Relaxed structures from a DFT study of CH4 adsorbed on Al-terminated Al3Ti(110)

They can include metastable forms and reference structures, such as a clean host or a free molecule. Learned potentials proposed many of the starting structures, and made any amorphous part.

A slab (Al66CH4Ti18), relaxed in rev-vdW-DF2 with the first 48 atoms held:
89
Lattice="10.842 0 0 -2.7105 12.9145 0 0 0 25" pbc="T T F"
Al 1.355 2.152 6
Al 4.066 2.152 6
Al 6.776 2.152 6
Al 9.487 2.152 6
Al -1.355 6.457 6
Al 1.355 6.457 6
Al 4.066 6.457 6
Al 6.776 6.457 6
Al -1.355 10.762 6
Al 1.355 10.762 6
Al 4.066 10.762 6
Al 6.776 10.762 6
Al 0 0 7.355
Ti 2.711 0 7.355
Al 5.421 0 7.355
Ti 8.132 0 7.355
Ti 0 4.305 7.355
Al 2.71 4.305 7.355
Ti 5.421 4.305 7.355
Al 8.132 4.305 7.355
Al 0 8.61 7.355
Ti 2.711 8.61 7.355
Al 5.421 8.61 7.355
Ti 8.131 8.61 7.355
Al 1.355 2.152 8.71
Al 4.066 2.152 8.71
Al 6.776 2.152 8.71
Al 9.487 2.152 8.71
Al -1.355 6.457 8.71
Al 1.355 6.457 8.71
Al 4.066 6.457 8.71
Al 6.776 6.457 8.71
Al -1.355 10.762 8.71
Al 1.355 10.762 8.71
Al 4.066 10.762 8.71
Al 6.776 10.762 8.71
Ti 0 0 10.066
Al 2.711 0 10.066
Ti 5.421 0 10.066
Al 8.132 0 10.066
Al 0 4.305 10.066
Ti 2.71 4.305 10.066
Al 5.421 4.305 10.066
Ti 8.132 4.305 10.066
Ti 0 8.61 10.066
Al 2.711 8.61 10.066
Ti 5.421 8.61 10.066
Al 8.131 8.61 10.066
Al 1.355 2.152 11.407
Al 4.066 2.152 11.409
Al 6.776 2.152 11.408
Al 9.487 2.152 11.408
Al -1.355 6.457 11.408
Al 1.355 6.457 11.408
Al 4.066 6.457 11.408
Al 6.776 6.457 11.408
Al -1.355 10.762 11.407
Al 1.355 10.762 11.408
Al 4.066 10.762 11.409
Al 6.776 10.762 11.406
Ti 2.71 0 12.782
Ti 8.132 0 12.782
Ti 0 4.305 12.782
Ti 5.421 4.305 12.783
Ti 2.71 8.61 12.783
Ti 8.131 8.61 12.782
Al 0 0 12.964
Al 5.421 0 12.962
Al 2.711 4.305 12.962
Al 8.131 4.305 12.962
Al 0 8.61 12.962
Al 5.421 8.61 12.962
Al 1.355 2.153 14.059
Al 4.065 2.152 14.063
Al 6.777 2.152 14.062
Al 9.487 2.153 14.061
Al -1.355 6.457 14.061
Al 1.355 6.457 14.062
Al 4.066 6.457 14.061
Al 6.776 6.457 14.062
Al -1.356 10.761 14.06
Al 1.355 10.763 14.062
Al 4.066 10.763 14.063
Al 6.776 10.762 14.059
H -1.949 12.907 16.767
H 7.106 12.89 16.879
C 8.04 12.809 17.45
H 8.08 11.833 17.949
H -0.052 0.692 18.202

A slab (Al66CH4Ti18), relaxed in rev-vdW-DF2 with the first 48 atoms held:
89
Lattice="10.842 0 0 -2.7105 12.9145 0 0 0 25" pbc="T T F"
Al 1.355 2.152 6
Al 4.066 2.152 6
Al 6.776 2.152 6
Al 9.487 2.152 6
Al -1.355 6.457 6
Al 1.355 6.457 6
Al 4.066 6.457 6
Al 6.776 6.457 6
Al -1.355 10.762 6
Al 1.355 10.762 6
Al 4.066 10.762 6
Al 6.776 10.762 6
Al 0 0 7.355
Ti 2.711 0 7.355
Al 5.421 0 7.355
Ti 8.132 0 7.355
Ti 0 4.305 7.355
Al 2.71 4.305 7.355
Ti 5.421 4.305 7.355
Al 8.132 4.305 7.355
Al 0 8.61 7.355
Ti 2.711 8.61 7.355
Al 5.421 8.61 7.355
Ti 8.131 8.61 7.355
Al 1.355 2.152 8.71
Al 4.066 2.152 8.71
Al 6.776 2.152 8.71
Al 9.487 2.152 8.71
Al -1.355 6.457 8.71
Al 1.355 6.457 8.71
Al 4.066 6.457 8.71
Al 6.776 6.457 8.71
Al -1.355 10.762 8.71
Al 1.355 10.762 8.71
Al 4.066 10.762 8.71
Al 6.776 10.762 8.71
Ti 0 0 10.066
Al 2.711 0 10.066
Ti 5.421 0 10.066
Al 8.132 0 10.066
Al 0 4.305 10.066
Ti 2.71 4.305 10.066
Al 5.421 4.305 10.066
Ti 8.132 4.305 10.066
Ti 0 8.61 10.066
Al 2.711 8.61 10.066
Ti 5.421 8.61 10.066
Al 8.131 8.61 10.066
Al 1.355 2.152 11.408
Al 4.066 2.153 11.408
Al 6.776 2.153 11.407
Al 9.487 2.152 11.409
Al -1.355 6.457 11.408
Al 1.355 6.457 11.408
Al 4.066 6.457 11.408
Al 6.776 6.457 11.408
Al -1.355 10.762 11.409
Al 1.355 10.762 11.406
Al 4.066 10.762 11.407
Al 6.776 10.762 11.408
Ti 2.711 0 12.782
Ti 8.131 0 12.782
Ti 0 4.305 12.783
Ti 5.421 4.305 12.782
Ti 2.711 8.61 12.782
Ti 8.132 8.61 12.783
Al 0 0 12.962
Al 5.421 0 12.963
Al 2.711 4.305 12.962
Al 8.132 4.305 12.962
Al 0 8.61 12.962
Al 5.421 8.61 12.962
Al 1.356 2.152 14.062
Al 4.066 2.153 14.06
Al 6.776 2.154 14.059
Al 9.486 2.152 14.063
Al -1.355 6.457 14.061
Al 1.355 6.458 14.062
Al 4.066 6.458 14.061
Al 6.776 6.457 14.062
Al -1.355 10.763 14.063
Al 1.356 10.762 14.059
Al 4.066 10.762 14.059
Al 6.776 10.763 14.062
H 1.82 12.884 16.833
H 3.61 12.891 16.808
C 2.724 12.757 17.442
H 2.734 11.749 17.875
H 5.443 0.587 18.247

A slab (Al66CH4Ti18), relaxed in rev-vdW-DF2 with the first 48 atoms held:
89
Lattice="10.842 0 0 -2.7105 12.9145 0 0 0 25" pbc="T T F"
Al 1.355 2.152 6
Al 4.066 2.152 6
Al 6.776 2.152 6
Al 9.487 2.152 6
Al -1.355 6.457 6
Al 1.355 6.457 6
Al 4.066 6.457 6
Al 6.776 6.457 6
Al -1.355 10.762 6
Al 1.355 10.762 6
Al 4.066 10.762 6
Al 6.776 10.762 6
Al 0 0 7.355
Ti 2.711 0 7.355
Al 5.421 0 7.355
Ti 8.132 0 7.355
Ti 0 4.305 7.355
Al 2.71 4.305 7.355
Ti 5.421 4.305 7.355
Al 8.132 4.305 7.355
Al 0 8.61 7.355
Ti 2.711 8.61 7.355
Al 5.421 8.61 7.355
Ti 8.131 8.61 7.355
Al 1.355 2.152 8.71
Al 4.066 2.152 8.71
Al 6.776 2.152 8.71
Al 9.487 2.152 8.71
Al -1.355 6.457 8.71
Al 1.355 6.457 8.71
Al 4.066 6.457 8.71
Al 6.776 6.457 8.71
Al -1.355 10.762 8.71
Al 1.355 10.762 8.71
Al 4.066 10.762 8.71
Al 6.776 10.762 8.71
Ti 0 0 10.066
Al 2.711 0 10.066
Ti 5.421 0 10.066
Al 8.132 0 10.066
Al 0 4.305 10.066
Ti 2.71 4.305 10.066
Al 5.421 4.305 10.066
Ti 8.132 4.305 10.066
Ti 0 8.61 10.066
Al 2.711 8.61 10.066
Ti 5.421 8.61 10.066
Al 8.131 8.61 10.066
Al 1.355 2.152 11.407
Al 4.066 2.152 11.409
Al 6.776 2.152 11.408
Al 9.487 2.153 11.407
Al -1.355 6.457 11.408
Al 1.355 6.457 11.408
Al 4.066 6.457 11.408
Al 6.776 6.457 11.408
Al -1.355 10.762 11.407
Al 1.355 10.762 11.408
Al 4.066 10.762 11.409
Al 6.776 10.762 11.406
Ti 2.71 0 12.782
Ti 8.132 0 12.781
Ti 0 4.305 12.782
Ti 5.421 4.305 12.783
Ti 2.71 8.61 12.783
Ti 8.131 8.61 12.782
Al 0 0 12.963
Al 5.421 0 12.962
Al 2.71 4.305 12.962
Al 8.131 4.305 12.962
Al 0 8.61 12.962
Al 5.421 8.609 12.962
Al 1.355 2.153 14.059
Al 4.065 2.152 14.063
Al 6.776 2.151 14.062
Al 9.487 2.153 14.06
Al -1.355 6.457 14.061
Al 1.355 6.457 14.062
Al 4.066 6.457 14.061
Al 6.776 6.457 14.062
Al -1.356 10.761 14.06
Al 1.355 10.763 14.062
Al 4.066 10.763 14.063
Al 6.776 10.761 14.058
H -1.902 12.884 16.795
H 7.15 12.887 16.826
C 8.056 12.813 17.441
H 8.063 11.851 17.968
H -0.061 0.716 18.172

A slab (Al66CH4Ti18), relaxed in rev-vdW-DF2 with the first 48 atoms held:
89
Lattice="10.842 0 0 -2.7105 12.9145 0 0 0 25" pbc="T T F"
Al 1.355 2.152 6
Al 4.066 2.152 6
Al 6.776 2.152 6
Al 9.487 2.152 6
Al -1.355 6.457 6
Al 1.355 6.457 6
Al 4.066 6.457 6
Al 6.776 6.457 6
Al -1.355 10.762 6
Al 1.355 10.762 6
Al 4.066 10.762 6
Al 6.776 10.762 6
Al 0 0 7.355
Ti 2.711 0 7.355
Al 5.421 0 7.355
Ti 8.132 0 7.355
Ti 0 4.305 7.355
Al 2.71 4.305 7.355
Ti 5.421 4.305 7.355
Al 8.132 4.305 7.355
Al 0 8.61 7.355
Ti 2.711 8.61 7.355
Al 5.421 8.61 7.355
Ti 8.131 8.61 7.355
Al 1.355 2.152 8.71
Al 4.066 2.152 8.71
Al 6.776 2.152 8.71
Al 9.487 2.152 8.71
Al -1.355 6.457 8.71
Al 1.355 6.457 8.71
Al 4.066 6.457 8.71
Al 6.776 6.457 8.71
Al -1.355 10.762 8.71
Al 1.355 10.762 8.71
Al 4.066 10.762 8.71
Al 6.776 10.762 8.71
Ti 0 0 10.066
Al 2.711 0 10.066
Ti 5.421 0 10.066
Al 8.132 0 10.066
Al 0 4.305 10.066
Ti 2.71 4.305 10.066
Al 5.421 4.305 10.066
Ti 8.132 4.305 10.066
Ti 0 8.61 10.066
Al 2.711 8.61 10.066
Ti 5.421 8.61 10.066
Al 8.131 8.61 10.066
Al 1.355 2.152 11.406
Al 4.066 2.152 11.407
Al 6.776 2.152 11.408
Al 9.487 2.152 11.409
Al -1.355 6.457 11.408
Al 1.355 6.457 11.407
Al 4.066 6.457 11.407
Al 6.776 6.457 11.409
Al -1.355 10.762 11.408
Al 1.355 10.762 11.408
Al 4.066 10.762 11.408
Al 6.776 10.762 11.408
Ti 2.71 0 12.782
Ti 8.131 0 12.783
Ti 0 4.305 12.781
Ti 5.421 4.305 12.782
Ti 2.711 8.61 12.782
Ti 8.132 8.61 12.783
Al 0 0 12.962
Al 5.421 0 12.962
Al 2.71 4.305 12.963
Al 8.131 4.305 12.962
Al 0 8.61 12.962
Al 5.421 8.61 12.962
Al 1.355 2.152 14.058
Al 4.066 2.152 14.06
Al 6.776 2.153 14.062
Al 9.487 2.153 14.063
Al -1.355 6.456 14.062
Al 1.356 6.458 14.06
Al 4.065 6.458 14.06
Al 6.776 6.457 14.063
Al -1.355 10.762 14.062
Al 1.355 10.762 14.061
Al 4.066 10.762 14.062
Al 6.776 10.762 14.061
H 1.61 4.281 16.833
H 3.4 4.285 16.802
C 2.516 4.172 17.443
H 2.526 3.179 17.908
H 2.527 4.942 18.223

A slab (Al66CH4Ti18), relaxed in rev-vdW-DF2 with the first 48 atoms held:
89
Lattice="10.842 0 0 -2.7105 12.9145 0 0 0 25" pbc="T T F"
Al 1.355 2.152 6
Al 4.066 2.152 6
Al 6.776 2.152 6
Al 9.487 2.152 6
Al -1.355 6.457 6
Al 1.355 6.457 6
Al 4.066 6.457 6
Al 6.776 6.457 6
Al -1.355 10.762 6
Al 1.355 10.762 6
Al 4.066 10.762 6
Al 6.776 10.762 6
Al 0 0 7.355
Ti 2.711 0 7.355
Al 5.421 0 7.355
Ti 8.132 0 7.355
Ti 0 4.305 7.355
Al 2.71 4.305 7.355
Ti 5.421 4.305 7.355
Al 8.132 4.305 7.355
Al 0 8.61 7.355
Ti 2.711 8.61 7.355
Al 5.421 8.61 7.355
Ti 8.131 8.61 7.355
Al 1.355 2.152 8.71
Al 4.066 2.152 8.71
Al 6.776 2.152 8.71
Al 9.487 2.152 8.71
Al -1.355 6.457 8.71
Al 1.355 6.457 8.71
Al 4.066 6.457 8.71
Al 6.776 6.457 8.71
Al -1.355 10.762 8.71
Al 1.355 10.762 8.71
Al 4.066 10.762 8.71
Al 6.776 10.762 8.71
Ti 0 0 10.066
Al 2.711 0 10.066
Ti 5.421 0 10.066
Al 8.132 0 10.066
Al 0 4.305 10.066
Ti 2.71 4.305 10.066
Al 5.421 4.305 10.066
Ti 8.132 4.305 10.066
Ti 0 8.61 10.066
Al 2.711 8.61 10.066
Ti 5.421 8.61 10.066
Al 8.131 8.61 10.066
Al 1.355 2.152 11.408
Al 4.066 2.153 11.407
Al 6.776 2.152 11.407
Al 9.487 2.152 11.409
Al -1.355 6.457 11.408
Al 1.355 6.457 11.408
Al 4.066 6.457 11.408
Al 6.776 6.457 11.408
Al -1.355 10.762 11.409
Al 1.355 10.762 11.407
Al 4.066 10.762 11.408
Al 6.776 10.762 11.408
Ti 2.711 0 12.781
Ti 8.131 0 12.782
Ti 0 4.305 12.783
Ti 5.421 4.305 12.782
Ti 2.711 8.61 12.782
Ti 8.132 8.61 12.783
Al 0 0 12.962
Al 5.421 0 12.963
Al 2.71 4.305 12.962
Al 8.132 4.305 12.962
Al 0 8.61 12.962
Al 5.421 8.61 12.962
Al 1.356 2.152 14.062
Al 4.066 2.153 14.059
Al 6.776 2.154 14.059
Al 9.487 2.152 14.063
Al -1.355 6.457 14.061
Al 1.355 6.457 14.062
Al 4.066 6.457 14.061
Al 6.776 6.457 14.062
Al -1.355 10.763 14.063
Al 1.356 10.762 14.059
Al 4.066 10.762 14.061
Al 6.776 10.763 14.062
H 4.388 0.037 16.841
H 6.177 0.032 16.782
C 5.303 0.085 17.444
H 5.325 1.029 18.003
H 2.614 12.157 18.146
